Relaxed surfaces of Ta2Rb3KCs2O8 (R3)

Miller indices refer to the conventional cell with roughly a = 23.6 Å, c = 7.2 Å. A slab's termination, or an adsorbate's site, needn't be the most stable one. Unless it was free, the lattice is the bulk crystal's, which may come from another functional.

A (10-10) slab (12 Cs, 6 K, 48 O, 18 Rb and 12 Ta atoms), relaxed in r2SCAN with the first 44 atoms held:
96
Lattice="7.0795 0 0 0 23.7003 0 0 0 31.2443" pbc="T T F"
O 2.183 8.691 12.704
O 2.664 1.58 12.901
O 2.766 19.323 12.876
O 6.86 22.223 12.917
Rb 2.687 22.357 13.134
Rb 6.805 1.564 13.165
O 2.766 4.568 13.206
Cs 5.68 5.471 13.33
Ta 0.73 13.364 13.318
O 2.531 13.761 13.618
O 4.917 8.363 13.845
O 0.406 11.659 13.946
K 4.404 15.676 14.229
O 6.814 14.568 14.336
Cs 3.32 11.101 14.666
Ta 3.09 19.015 14.666
Rb 0.302 9.059 14.799
O 4.891 18.556 14.86
Rb 2.662 6.607 15.032
O 2.094 17.531 15.199
Rb 6.805 20.789 15.498
O 2.664 20.553 15.616
Rb 2.687 2.828 15.705
O 6.86 3.082 15.697
O 0.198 6.129 16.112
K 6.764 17.07 16.213
O 4.543 4.977 16.398
K 2.044 14.655 16.428
Ta 6.352 4.601 16.642
Cs 6.089 12.613 16.553
O 2.557 9.209 16.913
Rb 5.021 8.034 17.039
O 1.931 12.127 17.299
O 4.454 15.302 17.334
O 6.902 10.033 17.768
Cs 3.729 18.199 17.918
Ta 1.633 10.432 17.971
O 6.651 19.088 17.967
Rb 2.687 22.216 18.031
Rb 6.805 1.347 18.207
O 6.86 22.095 18.256
O 2.664 1.567 18.352
O 6.651 4.336 18.446
O 0.171 15.083 18.392
Rb 0.147 18.809 8.467
O 4.528 14.998 8.957
Rb 0.226 14.755 9.13
O 4.904 18.035 9.323
O 2.07 16.903 9.473
Cs 2.737 0.357 9.825
Ta 3.897 16.532 9.758
K 6.666 2.726 9.874
Rb 2.906 19.982 10.209
O 0.324 21.009 10.187
O 6.938 0.283 10.488
O 2.032 3.33 10.527
Cs 1.796 6.316 10.709
O 4.592 22.039 10.908
O 4.382 7.394 11.084
Ta 6.431 22.309 11.106
Rb 4.353 13.256 11.327
Rb 0.208 10.428 11.407
O 0.302 13.399 11.508
O 4.912 3.153 11.636
O 4.133 16.281 11.58
O 4.513 10.43 11.664
Ta 3.099 3.159 12.051
Cs 5.711 18.986 12.082
Ta 4.008 8.749 12.271
Cs 1.371 16.624 12.421
Cs 0.98 7.097 18.837
Ta 5.439 14.972 18.879
Ta 6.36 20.53 19.101
Cs 3.722 4.712 19.186
O 5.004 13.294 19.539
O 4.548 20.604 19.5
O 5.32 7.391 19.739
O 2.147 10.388 19.761
Rb 2.211 13.396 19.778
Rb 5.132 10.474 20.038
O 5.053 16.322 20.069
Ta 3.001 1.455 20.179
O 4.829 1.742 20.461
Cs 0.565 17.385 20.452
O 0.298 20.336 20.655
O 2.48 23.466 20.74
K 6.518 3.723 21
O 1.942 2.725 21.052
Cs 6.688 23.325 21.414
Ta 5.584 7.089 21.547
Rb 2.837 20.922 21.485
O 0.343 6.706 21.779
O 4.574 5.577 21.944
Rb 2.192 8.903 22.113
O 4.965 8.61 22.382
K 2.236 4.88 22.552

A (10-10) slab (12 Cs, 6 K, 48 O, 18 Rb and 12 Ta atoms), relaxed in r2SCAN with the first 52 atoms held:
96
Lattice="7.0795 0 0 0 23.7003 0 0 0 32.1444" pbc="T T F"
Rb 4.446 8.939 12.563
O 0.304 8.703 12.681
Rb 0.327 14.678 12.769
O 4.5 14.932 12.762
O 4.917 17.979 13.177
K 4.404 5.219 13.278
K 6.764 2.805 13.493
O 2.183 16.827 13.463
Cs 3.729 0.763 13.618
Ta 3.993 16.451 13.707
O 0.198 21.059 13.978
Rb 2.662 19.885 14.104
O 6.651 0.276 14.364
O 2.094 3.452 14.399
O 4.543 21.883 14.833
Cs 1.369 6.349 14.983
O 4.291 7.238 15.032
Ta 6.352 22.282 15.036
Rb 0.327 10.366 15.096
O 4.5 10.245 15.321
Rb 4.446 13.197 15.272
O 0.304 13.417 15.417
O 4.891 3.232 15.457
O 4.291 16.186 15.511
Cs 5.68 18.979 15.939
Ta 3.09 3.172 15.951
Ta 3.993 8.668 16.163
Cs 1.369 16.588 16.305
O 2.183 8.691 16.611
O 2.664 1.58 16.808
O 2.766 19.323 16.782
O 6.86 22.223 16.824
Rb 2.687 22.357 17.041
Rb 6.805 1.564 17.071
O 2.766 4.568 17.113
Cs 5.68 5.471 17.236
Ta 0.73 13.364 17.225
O 2.531 13.761 17.524
O 4.917 8.363 17.752
O 0.406 11.659 17.853
K 4.404 15.676 18.136
O 6.814 14.568 18.243
Cs 3.32 11.101 18.573
Ta 3.09 19.015 18.572
Rb 0.302 9.059 18.706
O 4.891 18.556 18.767
Rb 2.662 6.607 18.938
O 2.094 17.531 19.106
Rb 6.805 20.789 19.405
O 2.664 20.553 19.523
Rb 2.687 2.828 19.611
O 6.86 3.082 19.603
O 2.204 19.314 8.34
Rb 1.841 1.272 8.402
Rb 4.728 22.338 8.556
O 4.647 1.655 8.661
O 1.824 22.293 8.895
Ta 1.462 20.55 9.456
Cs 4.991 5.694 9.715
Cs 4.279 18.113 9.727
O 6.709 20.282 9.85
O 0.083 7.38 9.96
Ta 5.319 1.743 10.373
O 0.072 2.133 10.477
O 5.101 0.033 11.076
O 2.393 20.29 11.06
O 4.368 2.945 11.44
K 1.851 3.971 11.506
O 2.554 6.702 11.74
Ta 0.723 7.2 11.66
Cs 0.888 23.136 11.721
Rb 4.948 21.056 11.935
Rb 0.348 18.576 12.176
O 6.868 5.709 12.326
K 6.717 16.829 19.851
O 0.132 6.091 19.962
K 2.137 14.572 20.228
O 4.485 4.957 20.508
Cs 6.159 12.48 20.511
Ta 6.334 4.562 20.611
O 2.67 9.009 20.884
O 4.619 15.316 21.005
Rb 5.25 7.897 21.115
O 1.977 11.952 21.102
Ta 1.806 10.292 21.932
O 7.052 9.91 21.993
O 0.356 15.395 22.105
O 6.939 4.445 22.331
Cs 2.761 17.626 22.283
Cs 2.043 6.078 22.538
Ta 5.615 15.189 22.59
O 5.27 13.504 23.31
Rb 2.387 13.466 23.549
O 2.586 10.49 23.591
O 4.947 16.521 23.635
Rb 5.32 10.897 24.008

A (11-20) slab (6 Cs, 3 K, 24 O, 9 Rb and 6 Ta atoms), relaxed in r2SCAN with the first 16 atoms held:
48
Lattice="7.0795 0 0 2.3598 13.6834 0 0 0 29.6175" pbc="T T F"
O 6.902 4.697 13.003
O 4.5 11.051 13.216
O 2.14 2.706 13.343
Rb 7.407 11.275 13.337
Ta 1.633 4.493 13.402
Rb 5.047 2.489 13.477
Cs 3.32 7.799 14.071
O 7.486 8.519 14.63
O 1.931 5.166 15.097
Cs 6.089 5.912 15.584
Rb 4.446 11.1 16.168
Ta 7.81 9.147 16.334
Rb 2.086 2.459 16.385
O 5.024 2.722 16.4
O 7.384 10.954 16.388
O 2.531 8.847 16.732
K 4.444 13.282 8.579
O 4.558 0.177 9.003
O 0.349 1.124 9.688
Cs 7.43 11.079 9.671
Cs 2.172 3.266 9.984
Ta 5.636 1.071 10.22
O 4.475 11.411 10.256
O 4.964 2.777 10.535
Rb 5.059 5.504 11.097
O 5.083 8.671 11.428
O 2.228 9.83 11.628
Ta 4.059 10.215 11.609
O 5.614 0.126 11.823
Rb 7.584 7.727 11.993
Rb 1.497 0.082 12.234
O 2.588 5.502 12.166
O 6.787 8.177 17.544
Rb 7.945 13.635 17.46
K 1.869 5.94 17.591
O 3.863 13.52 17.787
Ta 5.381 3.539 18.037
O 7.201 3.988 18.083
O 4.263 5.021 18.207
K 4.385 8.24 18.473
O 4.47 10.856 19.084
O 4.965 2.297 19.351
Ta 3.823 12.577 19.391
Cs 7.249 10.417 19.712
O 9.112 12.549 19.923
Cs 2.019 2.616 19.971
O 4.893 13.468 20.62
Rb 5.07 0.459 21.264

A (41-50) slab (18 Cs, 9 K, 72 O, 27 Rb and 18 Ta atoms), relaxed in r2SCAN with the first 89 atoms held:
144
Lattice="7.0795 0 0 -2.3598 36.2028 0 0 0 32.9806" pbc="T T F"
O 0.171 18.366 12.518
Rb 2.086 0.835 12.552
Ta -0.727 32.421 12.571
O 5.024 1.023 12.736
Rb 0.302 7.622 12.669
O 4.454 17.295 12.657
O 5.126 28.216 12.729
O 4.917 8.799 12.767
Cs 0.96 29.079 13.021
O 4.543 32.359 13.015
Cs 1.369 12.21 13.057
K 4.404 14.239 13.32
O 1.931 3.724 13.351
K 2.044 16.651 13.565
O 5.024 20.184 13.637
Rb 2.086 20.438 13.566
O 4.291 11.591 13.697
O 2.183 9.446 13.762
Ta 3.993 9.8 14.037
O 0.198 31.821 14.073
Cs 6.089 3.969 14.207
Cs 3.32 6.386 14.299
O -0.266 14.703 14.332
Ta 5.45 0.629 14.501
O 2.766 35.04 14.796
O 0.171 0.963 14.87
Rb 5.047 26.034 14.853
O 2.14 26.286 14.894
Rb 5.021 29.873 14.907
Rb 2.662 32.325 15.142
O 0.406 6.564 15.193
O 2.531 14.288 15.329
Cs -1.4 34.355 15.397
Cs -0.991 17.438 15.453
O 4.454 1.619 15.728
O 1.931 18.301 15.669
K 2.044 2.727 15.833
O 4.5 9.404 15.782
Ta 0.73 14.135 15.803
O -0.177 28.014 15.94
O 2.557 29.199 15.877
Rb 0.327 9.495 16.02
Ta 1.633 27.599 16.109
O 0.304 12.409 16.344
Rb 5.047 21.361 16.323
O 2.14 21.2 16.521
Rb 4.446 12.344 16.599
Ta 0.73 5.924 16.892
O 2.531 5.437 16.997
Rb 2.086 24.108 17.031
O -0.266 4.366 17.136
Ta 1.633 19.492 17.05
Rb 0.302 30.895 17.148
O 0.406 15.286 17.208
O 5.024 24.297 17.215
O 4.917 32.072 17.246
Cs 3.32 16.15 17.5
O -0.177 19.43 17.494
Cs 1.369 35.483 17.536
K 6.764 1.309 17.799
O 1.931 26.997 17.83
K 4.404 3.721 18.044
Rb 4.446 7.509 18.045
O 0.304 7.255 18.116
O 2.183 32.72 18.241
O 4.291 34.865 18.176
Ta 3.993 33.073 18.516
O 2.557 18.892 18.552
Cs -0.991 27.242 18.686
O 2.094 1.773 18.811
Cs 3.32 29.659 18.778
Ta 5.45 23.902 18.98
Rb 0.327 13.105 19.332
O 5.126 22.11 19.275
O 0.171 24.236 19.349
O 4.5 13.356 19.373
Rb 0.302 16.943 19.386
Rb 5.021 19.395 19.621
O 0.406 29.838 19.672
O 4.891 1.358 19.808
Cs 1.369 4.508 19.932
Cs 0.96 21.425 19.876
O 4.291 5.372 20.148
O 4.454 24.892 20.207
Ta 3.09 1.205 20.282
K 2.044 26.001 20.312
O 4.5 32.678 20.26
O 2.183 15.084 20.419
O 4.917 16.27 20.356
Rb 5.024 20.677 8.327
Cs 4.926 24.736 8.505
O 2.383 21.28 8.718
O -0.367 22.626 9.09
O 2.219 24.272 9.317
K 1.885 26.79 9.278
Ta 1.431 22.61 9.596
O 4.36 27.31 9.953
Cs 2.065 18.905 10.277
O 2.187 3.007 10.508
Rb 4.976 2.765 10.639
Cs 4.145 30.251 10.63
Rb 4.765 6.93 10.69
O 5.05 19.534 10.714
O 0.131 26.873 11.058
O -0.377 31.241 11.199
O 2.545 5.917 11.445
O 1.449 22.248 11.419
O -0.251 4.757 11.463
Ta -1.683 26.896 11.452
Ta 1.584 4.337 11.628
Rb 5.533 22.426 11.758
O 4.895 25.236 12.119
Rb 2.584 34.282 12.065
O -0.195 34.165 12.219
Rb 2 25.024 12.335
Ta 5.453 18.842 12.382
Rb 0.389 32.779 20.546
Ta 3.99 14.683 20.613
Rb 0.362 8.512 20.671
O 0.282 35.647 20.656
O 4.538 8.343 20.79
Rb 4.564 35.661 20.847
Rb 3.887 11.116 21.167
Ta 4.042 6.675 21.445
Ta 0.804 29.194 21.374
O 0.925 11.307 21.546
O 2.643 28.741 21.473
O -0.184 27.635 21.56
O 2.719 2.348 21.68
O 2.238 6.691 21.864
K 4.664 26.735 22.074
Cs 5.291 3.335 22.238
O 4.37 14.015 22.296
Rb 4.542 30.8 22.277
O 0.256 30.525 22.518
Cs 0.305 14.592 22.692
O 5.08 6.242 22.938
Ta 0.937 10.936 23.368
O 0.203 9.248 23.628
Rb 0.568 6.616 23.871
O 2.731 10.976 23.893
O -0.096 12.214 24.233
Cs 4.551 8.849 24.38
K 4.46 12.776 24.475

A (10-11) slab (12 Cs, 6 K, 48 O, 18 Rb and 12 Ta atoms), relaxed in r2SCAN with the first 43 atoms held:
96
Lattice="13.8854 0 0 -6.3411 12.3529 0 0 0 31.0324" pbc="T T F"
O 2.298 7.43 12.476
Ta -2.797 9.167 12.663
O 13.025 1.621 12.836
O 10.307 2.905 12.833
Rb -4.826 12.257 12.782
Cs 3.918 4.977 12.88
O -2.123 10.862 12.94
O -1.175 4.699 13.082
O 8.083 0.048 13.472
Ta 12.016 3.024 13.518
Rb 5.076 0.991 13.715
K 0.044 7.413 14.048
Ta 7.067 5.466 14.302
O -2.808 8.27 14.302
O 6.388 3.768 14.658
O 0.922 9.828 14.797
Cs 1.227 3.473 14.883
O 8.794 5.551 14.953
Rb 3.564 8.42 15.021
O 6.05 6.827 15.056
Ta 1.635 11.505 15.103
O 2.693 0.921 15.256
O 11.901 2.953 15.381
Cs 8.98 2.465 15.547
K -2.523 5.882 15.632
Rb 8.533 8.386 15.904
O 3.311 11.334 15.891
Cs -1.908 10.552 15.97
O 6.776 0.119 16.15
O 0.528 6.078 16.291
Rb 12.204 0.248 16.665
Rb 4.905 2.676 16.676
O -5.314 11.201 16.797
Ta 1.944 0.462 16.9
O 3.088 4.69 17.053
O 0.778 1.804 17.402
Ta 1.888 5.995 17.564
K -0.97 3.794 17.793
O 2.805 7.6 17.751
Rb 5.563 6.262 17.877
O 3.352 0.421 18.119
O -2.827 6.27 18.24
Cs -0.519 8.24 18.468
Cs 2.788 5.84 8.126
O 4.041 3.292 8.561
O 1.995 8.236 9.693
Rb 6.099 4.802 9.842
O 2.29 1.192 10.206
Ta 3.328 2.716 10.163
Rb -0.087 2.355 10.316
O 4.525 6.849 10.493
O 2.116 4.074 10.621
Ta 3.256 8.104 11.029
K 0.283 6.322 11.072
O 4.755 2.699 11.394
Cs 0.475 10.402 11.427
O 4.134 9.665 11.538
O -1.616 8.186 11.607
Rb 6.759 8.358 11.7
Cs 10.117 5.903 12.05
O -4.559 9.242 12.086
Rb 7.61 2.56 12.199
O 7.161 5.596 12.442
Rb 4.345 12.117 12.614
O 10.346 1.598 18.295
Rb 7.59 0.667 18.741
Cs 9.083 4.124 18.701
O 6.385 3.39 18.85
O 8.249 7.414 19.034
Rb 3.41 10.188 18.994
O 1.087 5.459 19.167
Rb 8.041 10.475 19.377
Ta 10.044 7.253 19.499
O 5.828 12.103 19.717
Cs 2.328 2.818 19.752
O -3.181 8.948 19.817
Ta 11.171 1.308 19.927
O 0.663 10.509 19.921
O 12.062 2.915 20.347
Rb -1.866 11.751 20.358
Ta 5.929 3.564 20.638
K -1.021 5.455 20.671
O 4.938 5.131 20.796
O 9.776 1.181 21.137
O 10.138 6.337 21.123
O 5.106 2.007 21.214
Rb 2.701 6.633 21.189
O 0.001 7.911 21.37
Ta 0.834 9.584 21.532
O 7.51 3.859 21.573
Rb 7.213 6.607 21.636
O 2.625 9.312 21.814
K 10.015 3.687 22.041
Cs 7.462 0.811 22.835
Cs -2.391 8.617 22.786
O -0.147 10.531 22.795
